Relaxed structures from a DFT study of SiHCH3 adsorbed on Si/Ti-terminated C54-TiSi2(131) (axes a < b < c)

They can include metastable forms and reference structures, such as a clean host or a free molecule. Learned potentials proposed many of the starting structures, and made any amorphous part.

A slab (CH4Si49Ti24), relaxed in rev-vdW-DF2 with the first 36 atoms held:
78
Lattice="11.2998 0 0 -0.3276 9.7828 0 0 0 25" pbc="T T F"
Ti 2.534 0.134 6.02
Si -0.004 1.211 6
Si 8.731 2.317 6.04
Ti 6.192 3.394 6.02
Si 3.653 4.472 6
Si 1.088 5.578 6.04
Ti 9.849 6.655 6.02
Si 7.311 7.733 6
Si 4.746 8.839 6.04
Si 6.667 0.95 6.575
Si 4.103 2.057 6.615
Ti 1.564 3.134 6.596
Si 10.325 4.211 6.575
Si 7.76 5.317 6.615
Ti 5.221 6.395 6.596
Si 2.682 7.472 6.575
Si 0.117 8.578 6.615
Ti 8.879 9.656 6.596
Si 4.083 0.167 8.302
Si 1.518 1.274 8.342
Ti 10.279 2.351 8.322
Si 7.74 3.428 8.302
Si 5.175 4.535 8.342
Ti 2.636 5.612 8.322
Si 0.098 6.689 8.302
Si 8.832 7.796 8.342
Ti 6.294 8.873 8.322
Si 8.189 1.013 8.918
Ti 5.651 2.09 8.898
Si 3.112 3.168 8.878
Si 0.547 4.274 8.918
Ti 9.308 5.351 8.898
Si 6.769 6.428 8.878
Si 4.204 7.535 8.918
Ti 1.666 8.612 8.898
Si 10.427 9.69 8.878
Si 0.513 2.394 10.621
Si 4.183 5.633 10.604
Si 1.655 6.739 10.607
Si 7.813 8.918 10.606
Si 5.59 0.26 10.686
Ti 3.045 1.325 10.673
Si 9.25 3.533 10.698
Ti 6.7 4.591 10.682
Ti 10.356 7.859 10.715
Ti 9.726 1.046 11.229
Si 7.221 2.151 11.174
Ti 2.084 4.297 11.236
Si 10.885 5.416 11.184
Ti 5.738 7.562 11.21
Si 3.241 8.658 11.17
Si 0.96 0.002 11.303
Si 4.603 3.258 11.278
Si 8.255 6.527 11.279
Si 0.776 7.711 12.835
Ti 7.114 0.289 12.885
Si 4.665 1.276 12.896
Ti 10.782 3.588 12.902
Ti 3.178 6.769 12.852
Si 9.196 8.982 12.948
Si 1.991 2.458 13.019
Si 8.331 4.581 12.955
Si 5.645 5.719 12.963
Ti 9.887 6.588 13.43
Si 11.204 1.181 13.488
Si 8.683 2.162 13.498
Ti 6.198 3.261 13.451
Si 3.626 4.295 13.499
Si 7.226 7.588 13.52
Si 4.745 8.627 13.499
Ti 2.216 9.726 13.522
Si 1.141 5.364 13.594
Si -0.052 8.986 14.699
H 1.517 9.267 15.221
H 9.5 8.525 16.433
C 10.592 8.645 16.442
H -0.246 7.733 16.849
H 10.852 9.486 17.102

A slab (CH4Si49Ti24), relaxed in rev-vdW-DF2 with the first 36 atoms held:
78
Lattice="11.2998 0 0 -0.3276 9.7828 0 0 0 25" pbc="T T F"
Ti 2.534 0.134 6.02
Si -0.004 1.211 6
Si 8.731 2.317 6.04
Ti 6.192 3.394 6.02
Si 3.653 4.472 6
Si 1.088 5.578 6.04
Ti 9.849 6.655 6.02
Si 7.311 7.733 6
Si 4.746 8.839 6.04
Si 6.667 0.95 6.575
Si 4.103 2.057 6.615
Ti 1.564 3.134 6.596
Si 10.325 4.211 6.575
Si 7.76 5.317 6.615
Ti 5.221 6.395 6.596
Si 2.682 7.472 6.575
Si 0.117 8.578 6.615
Ti 8.879 9.656 6.596
Si 4.083 0.167 8.302
Si 1.518 1.274 8.342
Ti 10.279 2.351 8.322
Si 7.74 3.428 8.302
Si 5.175 4.535 8.342
Ti 2.636 5.612 8.322
Si 0.098 6.689 8.302
Si 8.832 7.796 8.342
Ti 6.294 8.873 8.322
Si 8.189 1.013 8.918
Ti 5.651 2.09 8.898
Si 3.112 3.168 8.878
Si 0.547 4.274 8.918
Ti 9.308 5.351 8.898
Si 6.769 6.428 8.878
Si 4.204 7.535 8.918
Ti 1.666 8.612 8.898
Si 10.427 9.69 8.878
Si 0.513 2.394 10.622
Si 4.183 5.633 10.604
Si 1.655 6.739 10.607
Si 7.813 8.918 10.607
Si 5.591 0.261 10.686
Ti 3.045 1.326 10.673
Si 9.25 3.533 10.698
Ti 6.7 4.591 10.682
Ti 10.356 7.859 10.716
Ti 9.726 1.046 11.23
Si 7.222 2.151 11.175
Ti 2.084 4.297 11.236
Si 10.885 5.417 11.184
Ti 5.738 7.562 11.21
Si 3.241 8.659 11.17
Si 0.96 0.003 11.303
Si 4.603 3.258 11.278
Si 8.255 6.527 11.28
Si 0.776 7.711 12.837
Ti 7.114 0.289 12.885
Si 4.665 1.277 12.896
Ti 10.783 3.59 12.902
Ti 3.178 6.77 12.852
Si 9.197 8.982 12.948
Si 1.991 2.459 13.019
Si 8.331 4.581 12.955
Si 5.644 5.719 12.963
Ti 9.887 6.588 13.43
Si 11.205 1.182 13.489
Si 8.683 2.162 13.498
Ti 6.198 3.262 13.452
Si 3.626 4.295 13.499
Si 7.227 7.588 13.52
Si 4.744 8.627 13.499
Ti 2.216 9.727 13.522
Si 1.141 5.365 13.594
Si -0.05 8.987 14.7
H 1.521 9.273 15.223
H 9.519 8.48 16.441
C 10.607 8.629 16.443
H -0.2 7.731 16.847
H 10.847 9.476 17.103

A slab (CH4Si49Ti24), relaxed in rev-vdW-DF2 with the first 36 atoms held:
78
Lattice="11.2998 0 0 -0.3276 9.7828 0 0 0 25" pbc="T T F"
Ti 2.534 0.134 6.02
Si -0.004 1.211 6
Si 8.731 2.317 6.04
Ti 6.192 3.394 6.02
Si 3.653 4.472 6
Si 1.088 5.578 6.04
Ti 9.849 6.655 6.02
Si 7.311 7.733 6
Si 4.746 8.839 6.04
Si 6.667 0.95 6.575
Si 4.103 2.057 6.615
Ti 1.564 3.134 6.596
Si 10.325 4.211 6.575
Si 7.76 5.317 6.615
Ti 5.221 6.395 6.596
Si 2.682 7.472 6.575
Si 0.117 8.578 6.615
Ti 8.879 9.656 6.596
Si 4.083 0.167 8.302
Si 1.518 1.274 8.342
Ti 10.279 2.351 8.322
Si 7.74 3.428 8.302
Si 5.175 4.535 8.342
Ti 2.636 5.612 8.322
Si 0.098 6.689 8.302
Si 8.832 7.796 8.342
Ti 6.294 8.873 8.322
Si 8.189 1.013 8.918
Ti 5.651 2.09 8.898
Si 3.112 3.168 8.878
Si 0.547 4.274 8.918
Ti 9.308 5.351 8.898
Si 6.769 6.428 8.878
Si 4.204 7.535 8.918
Ti 1.666 8.612 8.898
Si 10.427 9.69 8.878
Si 5.641 0.221 10.611
Si 0.491 2.396 10.597
Si 4.172 5.654 10.618
Si 7.848 8.892 10.604
Ti 3.035 1.339 10.719
Si 9.247 3.53 10.689
Ti 6.702 4.592 10.681
Si 1.615 6.788 10.694
Ti 10.362 7.846 10.675
Ti 9.719 1.046 11.222
Si 7.23 2.146 11.173
Ti 2.09 4.301 11.215
Si 10.883 5.41 11.175
Ti 5.75 7.561 11.215
Si 3.25 8.676 11.196
Si 0.925 0.007 11.282
Si 4.617 3.258 11.29
Si 8.274 6.512 11.283
Ti 7.171 0.249 12.854
Si 4.793 1.19 12.884
Ti 10.766 3.553 12.877
Ti 3.147 6.818 12.903
Si 0.698 7.831 12.918
Si 1.838 2.497 12.988
Si 8.322 4.541 12.954
Si 5.662 5.735 12.99
Si 9.308 8.966 12.957
Ti 6.182 3.237 13.435
Ti 2.57 0.071 13.486
Si 11.192 1.072 13.521
Si 8.705 2.133 13.524
Si 3.631 4.385 13.453
Si 1.081 5.38 13.507
Ti 9.872 6.516 13.457
Si 7.28 7.568 13.505
Si 4.805 8.606 13.568
Si 3.59 2.202 14.69
H 2.985 0.682 15.19
C 3.904 2.658 16.5
H 4.427 3.62 16.594
H 4.496 1.866 16.983
H 2.939 2.733 17.026
